Relaxed crystal structures

TlPm3Te2 (C2/c), relaxed in r2SCAN+rVV10:
{"group": "C2/c", "cell": {"a": 7.769, "b": 13.372, "c": 7.67, "beta": 109.67}, "sites": [["Tl", "4e", 0, 0.5864, 0.25], ["Pm", "4c", 0.25, 0.25, 0], ["Pm", "8f", 0.2416, 0.419, 0.497], ["Te", "4e", 0, 0.2459, 0.25], ["Te", "4e", 0, 0.9173, 0.25]]}
